Relaxed structures from a DFT study of the etch step *NbBr2 + *Br → NbBr3(g) (the Nb is an adatom, and takes Br from the terrace) on Nb(110) with 3.3 Br per nm² on its terrace

They can include metastable forms and reference structures, such as a clean host or a free molecule. Learned potentials proposed many of the starting structures, and made any amorphous part.

A slab (6 Br and 65 Nb atoms), relaxed in r2SCAN+rVV10 with the first 32 atoms held:
71
Lattice="11.4108 0 0 -3.8036 10.7582 0 0 0 22.5" pbc="T T F"
Nb 0.951 1.345 6
Nb 3.804 1.345 6
Nb 6.656 1.345 6
Nb 9.509 1.345 6
Nb 0 4.034 6
Nb 2.853 4.034 6
Nb 5.705 4.034 6
Nb 8.558 4.034 6
Nb -0.951 6.724 6
Nb 1.902 6.724 6
Nb 4.755 6.724 6
Nb 7.607 6.724 6
Nb -1.902 9.413 6
Nb 0.951 9.413 6
Nb 3.804 9.413 6
Nb 6.656 9.413 6
Nb 0 0 8.329
Nb 2.853 0 8.329
Nb 5.705 0 8.329
Nb 8.558 0 8.329
Nb -0.951 2.69 8.329
Nb 1.902 2.69 8.329
Nb 4.755 2.69 8.329
Nb 7.607 2.69 8.329
Nb -1.902 5.379 8.329
Nb 0.951 5.379 8.329
Nb 3.804 5.379 8.329
Nb 6.656 5.379 8.329
Nb -2.853 8.069 8.329
Nb 0 8.069 8.329
Nb 2.853 8.069 8.329
Nb 5.705 8.069 8.329
Nb 3.796 1.34 10.648
Nb 6.659 1.336 10.59
Nb 2.887 4.003 10.562
Nb 1.903 6.707 10.573
Nb 4.791 6.711 10.647
Nb 3.811 9.442 10.635
Nb 9.521 1.349 10.68
Nb 0.939 1.35 10.658
Nb 0.012 4.025 10.703
Nb 5.748 4.017 10.671
Nb 8.576 4.043 10.691
Nb 7.625 6.715 10.69
Nb -0.947 6.761 10.652
Nb -1.93 9.434 10.693
Nb 0.906 9.443 10.689
Nb 6.636 9.405 10.665
Nb 2.897 8.101 12.703
Nb 4.847 2.602 12.852
Nb 7.604 2.611 12.931
Nb 1.979 2.765 12.912
Nb 3.9 5.289 12.901
Nb 1.074 5.371 12.871
Nb 8.532 8.094 12.864
Nb 8.492 0.036 12.968
Nb 11.354 0.002 13.046
Nb 2.748 0.076 13.017
Nb 5.686 0.087 12.979
Nb -0.942 2.672 13.007
Nb 6.783 5.351 13.024
Nb -1.828 5.481 13.012
Nb 5.685 8.009 13.117
Nb -0.045 8.122 13.078
Nb 2.548 6.662 14.735
Br 0.913 1.581 15.016
Br 8.647 3.903 14.999
Br 6.083 9.764 15.11
Br 0.45 9.971 15.096
Br 5.2 6.176 15.201
Br -0.08 6.353 15.192

A slab (6 Br and 65 Nb atoms), relaxed in r2SCAN+rVV10 with the first 32 atoms held:
71
Lattice="11.4108 0 0 -3.8036 10.7582 0 0 0 22.5" pbc="T T F"
Nb 0.951 1.345 6
Nb 3.804 1.345 6
Nb 6.656 1.345 6
Nb 9.509 1.345 6
Nb 0 4.034 6
Nb 2.853 4.034 6
Nb 5.705 4.034 6
Nb 8.558 4.034 6
Nb -0.951 6.724 6
Nb 1.902 6.724 6
Nb 4.755 6.724 6
Nb 7.607 6.724 6
Nb -1.902 9.413 6
Nb 0.951 9.413 6
Nb 3.804 9.413 6
Nb 6.656 9.413 6
Nb 0 0 8.329
Nb 2.853 0 8.329
Nb 5.705 0 8.329
Nb 8.558 0 8.329
Nb -0.951 2.69 8.329
Nb 1.902 2.69 8.329
Nb 4.755 2.69 8.329
Nb 7.607 2.69 8.329
Nb -1.902 5.379 8.329
Nb 0.951 5.379 8.329
Nb 3.804 5.379 8.329
Nb 6.656 5.379 8.329
Nb -2.853 8.069 8.329
Nb 0 8.069 8.329
Nb 2.853 8.069 8.329
Nb 5.705 8.069 8.329
Nb 3.782 1.323 10.634
Nb 2.818 4.051 10.648
Nb 5.7 4.068 10.567
Nb 4.727 6.769 10.57
Nb 0.956 9.427 10.593
Nb 3.794 9.397 10.592
Nb 0.954 1.334 10.707
Nb 6.697 1.32 10.653
Nb 9.531 1.33 10.711
Nb 0.01 4.046 10.662
Nb 8.563 3.986 10.679
Nb -0.958 6.7 10.684
Nb 1.87 6.727 10.675
Nb 7.595 6.729 10.712
Nb -1.899 9.405 10.669
Nb 6.667 9.425 10.697
Nb 4.735 2.657 12.694
Nb -0.872 2.741 12.925
Nb 6.513 5.39 12.867
Nb 3.717 5.483 12.91
Nb 0.037 8.12 12.924
Nb 2.765 8.174 12.886
Nb 1.939 10.711 12.888
Nb 4.699 10.658 12.915
Nb 7.626 2.627 13.036
Nb 9.452 5.276 13.017
Nb 0.852 5.368 13.037
Nb -2.774 8.084 12.985
Nb 5.608 8.06 12.967
Nb -0.887 10.683 12.973
Nb 1.905 2.713 13.134
Nb -3.753 10.71 13.153
Nb 5.075 3.974 14.726
Br 9.449 1.356 14.952
Br -0.874 6.739 15.002
Br 7.08 8.744 15.089
Br 1.68 0.914 15.15
Br 2.458 4.549 15.208
Br 7.663 4.451 15.175

A slab (6 Br and 65 Nb atoms), relaxed in r2SCAN+rVV10 with the first 32 atoms held:
71
Lattice="11.4108 0 0 -3.8036 10.7582 0 0 0 22.5" pbc="T T F"
Nb 0.951 1.345 6
Nb 3.804 1.345 6
Nb 6.656 1.345 6
Nb 9.509 1.345 6
Nb 0 4.034 6
Nb 2.853 4.034 6
Nb 5.705 4.034 6
Nb 8.558 4.034 6
Nb -0.951 6.724 6
Nb 1.902 6.724 6
Nb 4.755 6.724 6
Nb 7.607 6.724 6
Nb -1.902 9.413 6
Nb 0.951 9.413 6
Nb 3.804 9.413 6
Nb 6.656 9.413 6
Nb 0 0 8.329
Nb 2.853 0 8.329
Nb 5.705 0 8.329
Nb 8.558 0 8.329
Nb -0.951 2.69 8.329
Nb 1.902 2.69 8.329
Nb 4.755 2.69 8.329
Nb 7.607 2.69 8.329
Nb -1.902 5.379 8.329
Nb 0.951 5.379 8.329
Nb 3.804 5.379 8.329
Nb 6.656 5.379 8.329
Nb -2.853 8.069 8.329
Nb 0 8.069 8.329
Nb 2.853 8.069 8.329
Nb 5.705 8.069 8.329
Nb 2.827 4.023 10.552
Nb 5.731 3.994 10.583
Nb 8.562 4.035 10.644
Nb -0.033 4.051 10.564
Nb 1.864 6.757 10.642
Nb 4.779 6.759 10.642
Nb 3.846 1.34 10.672
Nb 6.683 1.313 10.674
Nb 9.516 1.337 10.662
Nb 0.939 1.356 10.707
Nb 7.607 6.72 10.662
Nb -0.989 6.755 10.693
Nb -1.9 9.441 10.671
Nb 0.938 9.42 10.691
Nb 3.8 9.39 10.672
Nb 6.655 9.412 10.714
Nb 3.836 5.422 12.671
Nb 4.877 2.695 12.94
Nb 7.648 2.667 12.927
Nb -0.899 2.817 12.923
Nb 1.873 2.806 12.889
Nb 6.666 5.233 12.929
Nb 0.861 5.395 12.899
Nb 9.42 5.395 12.931
Nb 1.927 10.727 12.897
Nb 2.89 0.034 13.021
Nb 11.355 0.016 13.021
Nb -2.835 8.117 13.023
Nb -0.055 8.14 12.994
Nb 2.827 8.049 13.115
Nb 5.718 8.042 13.065
Nb 4.749 10.69 13.053
Nb 2.768 4.616 14.715
Br 9.614 1.468 14.999
Br 7.454 6.656 15.009
Br 3.41 2.029 15.118
Br -2.308 9.777 15.097
Br 1.28 6.896 15.179
Br 4.267 9.036 15.164

A slab (3 Br and 64 Nb atoms), relaxed in r2SCAN+rVV10 with the first 32 atoms held:
67
Lattice="11.4108 0 0 -3.8036 10.7582 0 0 0 22.5" pbc="T T F"
Nb 0.951 1.345 6
Nb 3.804 1.345 6
Nb 6.656 1.345 6
Nb 9.509 1.345 6
Nb 0 4.034 6
Nb 2.853 4.034 6
Nb 5.705 4.034 6
Nb 8.558 4.034 6
Nb -0.951 6.724 6
Nb 1.902 6.724 6
Nb 4.755 6.724 6
Nb 7.607 6.724 6
Nb -1.902 9.413 6
Nb 0.951 9.413 6
Nb 3.804 9.413 6
Nb 6.656 9.413 6
Nb 0 0 8.329
Nb 2.853 0 8.329
Nb 5.705 0 8.329
Nb 8.558 0 8.329
Nb -0.951 2.69 8.329
Nb 1.902 2.69 8.329
Nb 4.755 2.69 8.329
Nb 7.607 2.69 8.329
Nb -1.902 5.379 8.329
Nb 0.951 5.379 8.329
Nb 3.804 5.379 8.329
Nb 6.656 5.379 8.329
Nb -2.853 8.069 8.329
Nb 0 8.069 8.329
Nb 2.853 8.069 8.329
Nb 5.705 8.069 8.329
Nb 3.81 1.358 10.62
Nb 0.021 4.044 10.62
Nb 2.853 4.029 10.617
Nb 5.689 4.028 10.619
Nb 4.766 6.73 10.643
Nb 0.939 9.412 10.648
Nb 3.786 9.403 10.623
Nb 0.941 1.335 10.685
Nb 9.505 1.347 10.708
Nb 6.658 1.358 10.653
Nb 8.559 4.029 10.687
Nb -0.948 6.726 10.683
Nb 1.909 6.723 10.654
Nb 7.611 6.711 10.687
Nb -1.897 9.418 10.695
Nb 6.664 9.416 10.71
Nb 1.922 2.684 12.848
Nb 2.905 0.043 12.945
Nb 5.687 0.014 12.855
Nb 4.739 2.714 12.888
Nb 7.54 2.723 12.908
Nb -0.894 2.77 12.931
Nb -1.83 5.345 12.928
Nb 0.995 5.344 12.897
Nb 6.586 5.316 12.949
Nb 3.806 5.367 12.871
Nb 0.065 8.028 12.884
Nb 2.855 8.078 12.894
Nb 5.659 8.099 12.858
Nb 4.673 10.704 12.937
Nb 11.396 0.01 13.03
Nb -2.842 8.072 13.037
Br 9.545 1.332 14.952
Br 7.954 6.305 15.005
Br -2.174 9.754 15.046

A molecule (3 Br and 1 Nb atoms, net moment 2 μB), relaxed in r2SCAN+rVV10:
4
pbc="F F F"
Nb 0.093 0.001 0.021
Br -1.365 -1.92 0.319
Br -1.216 1.936 -0.649
Br 2.488 -0.016 0.309

A slab (6 Br and 65 Nb atoms), relaxed in r2SCAN+rVV10 with the first 32 atoms held:
71
Lattice="11.4108 0 0 -3.8036 10.7582 0 0 0 22.5" pbc="T T F"
Nb 0.951 1.345 6
Nb 3.804 1.345 6
Nb 6.656 1.345 6
Nb 9.509 1.345 6
Nb 0 4.034 6
Nb 2.853 4.034 6
Nb 5.705 4.034 6
Nb 8.558 4.034 6
Nb -0.951 6.724 6
Nb 1.902 6.724 6
Nb 4.755 6.724 6
Nb 7.607 6.724 6
Nb -1.902 9.413 6
Nb 0.951 9.413 6
Nb 3.804 9.413 6
Nb 6.656 9.413 6
Nb 0 0 8.329
Nb 2.853 0 8.329
Nb 5.705 0 8.329
Nb 8.558 0 8.329
Nb -0.951 2.69 8.329
Nb 1.902 2.69 8.329
Nb 4.755 2.69 8.329
Nb 7.607 2.69 8.329
Nb -1.902 5.379 8.329
Nb 0.951 5.379 8.329
Nb 3.804 5.379 8.329
Nb 6.656 5.379 8.329
Nb -2.853 8.069 8.329
Nb 0 8.069 8.329
Nb 2.853 8.069 8.329
Nb 5.705 8.069 8.329
Nb 0.945 1.329 10.58
Nb 9.517 1.315 10.646
Nb 0.008 4.05 10.649
Nb 2.807 4.04 10.639
Nb 5.664 4.024 10.59
Nb 8.578 4 10.575
Nb 4.719 6.764 10.627
Nb 7.629 6.756 10.639
Nb 6.69 1.345 10.677
Nb 3.802 1.364 10.695
Nb -0.943 6.711 10.669
Nb 1.878 6.742 10.721
Nb -1.897 9.392 10.678
Nb 0.959 9.438 10.664
Nb 3.794 9.419 10.698
Nb 6.663 9.4 10.69
Nb 6.678 5.425 12.686
Nb 2.777 0.026 12.915
Nb 1.827 2.648 12.89
Nb -0.91 2.653 12.858
Nb 7.717 2.7 12.939
Nb 9.508 5.252 12.933
Nb 4.792 10.736 12.919
Nb 0.06 0.031 12.957
Nb 5.774 0.049 13.011
Nb 4.745 2.795 12.969
Nb 0.844 5.389 13.006
Nb 3.738 5.454 12.973
Nb 0.014 8.084 13.009
Nb 2.804 8.133 12.995
Nb -2.839 8.032 13.054
Nb 5.687 8.043 13.089
Nb 5.667 4.64 14.794
Br 2.959 3.776 15.045
Br -1.108 6.665 15.024
Br 0.508 9.807 15.035
Br 7.11 9.257 15.072
Br 6.346 2.025 15.159
Br 4.245 7.049 15.224

A slab (6 Br and 65 Nb atoms), relaxed in r2SCAN+rVV10 with the first 32 atoms held:
71
Lattice="11.4108 0 0 -3.8036 10.7582 0 0 0 22.5" pbc="T T F"
Nb 0.951 1.345 6
Nb 3.804 1.345 6
Nb 6.656 1.345 6
Nb 9.509 1.345 6
Nb 0 4.034 6
Nb 2.853 4.034 6
Nb 5.705 4.034 6
Nb 8.558 4.034 6
Nb -0.951 6.724 6
Nb 1.902 6.724 6
Nb 4.755 6.724 6
Nb 7.607 6.724 6
Nb -1.902 9.413 6
Nb 0.951 9.413 6
Nb 3.804 9.413 6
Nb 6.656 9.413 6
Nb 0 0 8.329
Nb 2.853 0 8.329
Nb 5.705 0 8.329
Nb 8.558 0 8.329
Nb -0.951 2.69 8.329
Nb 1.902 2.69 8.329
Nb 4.755 2.69 8.329
Nb 7.607 2.69 8.329
Nb -1.902 5.379 8.329
Nb 0.951 5.379 8.329
Nb 3.804 5.379 8.329
Nb 6.656 5.379 8.329
Nb -2.853 8.069 8.329
Nb 0 8.069 8.329
Nb 2.853 8.069 8.329
Nb 5.705 8.069 8.329
Nb 0.934 1.299 10.629
Nb 2.812 4.026 10.618
Nb 5.676 4.017 10.601
Nb 8.577 3.998 10.61
Nb 0.009 4.057 10.626
Nb 7.629 6.731 10.636
Nb 4.74 6.769 10.637
Nb 0.942 9.434 10.625
Nb 3.775 9.413 10.64
Nb 6.684 1.339 10.711
Nb 9.507 1.33 10.694
Nb 3.818 1.36 10.659
Nb -0.95 6.73 10.711
Nb 1.886 6.729 10.704
Nb -1.89 9.391 10.697
Nb 6.669 9.415 10.656
Nb 6.687 5.393 12.715
Nb 1.845 2.65 12.829
Nb -0.892 2.717 12.912
Nb 4.714 2.762 12.945
Nb 3.746 5.427 12.949
Nb 2.779 8.156 12.944
Nb 4.757 10.651 12.943
Nb 5.682 -0.001 12.972
Nb 7.664 2.735 13.017
Nb 0.875 5.349 12.997
Nb 9.501 5.278 12.965
Nb 0.078 8.129 12.979
Nb 5.728 8.111 12.964
Nb 8.506 8.054 13.041
Nb -0.914 10.74 12.964
Nb 7.591 10.69 13.032
Nb 5.606 4.569 14.812
Br 9.755 1.195 14.978
Br 2.892 3.836 15.029
Br -0.646 6.498 15.026
Br 6.149 1.871 15.139
Br 4.368 7.1 15.126
Br -2.265 9.777 15.088

A slab (6 Br and 65 Nb atoms), relaxed in r2SCAN+rVV10 with the first 32 atoms held:
71
Lattice="11.4108 0 0 -3.8036 10.7582 0 0 0 22.5" pbc="T T F"
Nb 0.951 1.345 6
Nb 3.804 1.345 6
Nb 6.656 1.345 6
Nb 9.509 1.345 6
Nb 0 4.034 6
Nb 2.853 4.034 6
Nb 5.705 4.034 6
Nb 8.558 4.034 6
Nb -0.951 6.724 6
Nb 1.902 6.724 6
Nb 4.755 6.724 6
Nb 7.607 6.724 6
Nb -1.902 9.413 6
Nb 0.951 9.413 6
Nb 3.804 9.413 6
Nb 6.656 9.413 6
Nb 0 0 8.329
Nb 2.853 0 8.329
Nb 5.705 0 8.329
Nb 8.558 0 8.329
Nb -0.951 2.69 8.329
Nb 1.902 2.69 8.329
Nb 4.755 2.69 8.329
Nb 7.607 2.69 8.329
Nb -1.902 5.379 8.329
Nb 0.951 5.379 8.329
Nb 3.804 5.379 8.329
Nb 6.656 5.379 8.329
Nb -2.853 8.069 8.329
Nb 0 8.069 8.329
Nb 2.853 8.069 8.329
Nb 5.705 8.069 8.329
Nb 0.956 1.371 10.644
Nb -0.059 4.031 10.602
Nb 2.838 4.021 10.568
Nb 4.759 6.733 10.64
Nb -0.955 6.76 10.636
Nb -1.92 9.421 10.641
Nb 0.925 9.403 10.637
Nb 3.844 1.337 10.686
Nb 6.659 1.315 10.675
Nb 9.501 1.347 10.698
Nb 5.764 4.008 10.668
Nb 8.565 4.049 10.662
Nb 7.597 6.729 10.687
Nb 1.91 6.75 10.662
Nb 3.833 9.415 10.66
Nb 6.66 9.433 10.665
Nb 3.859 5.365 12.789
Nb 0.003 0.092 12.947
Nb 1.856 2.751 12.853
Nb 0.905 5.379 12.903
Nb -1.948 5.514 12.931
Nb -2.845 8.12 12.921
Nb -0.95 10.733 12.935
Nb 1.916 10.653 12.923
Nb -0.927 2.732 12.971
Nb 4.816 2.68 12.975
Nb 7.613 2.677 13.009
Nb 6.749 5.345 13.007
Nb -0.091 8.141 12.963
Nb 2.841 8.124 12.97
Nb 5.651 8.051 13.025
Nb 4.787 10.715 13.016
Nb 2.534 4.48 14.798
Br 6.909 1.001 15.035
Br 8.86 4.002 15.029
Br 6.568 9.603 15.036
Br 3.225 1.872 15.099
Br 5.085 6.246 15.079
Br 1.378 7.007 15.13
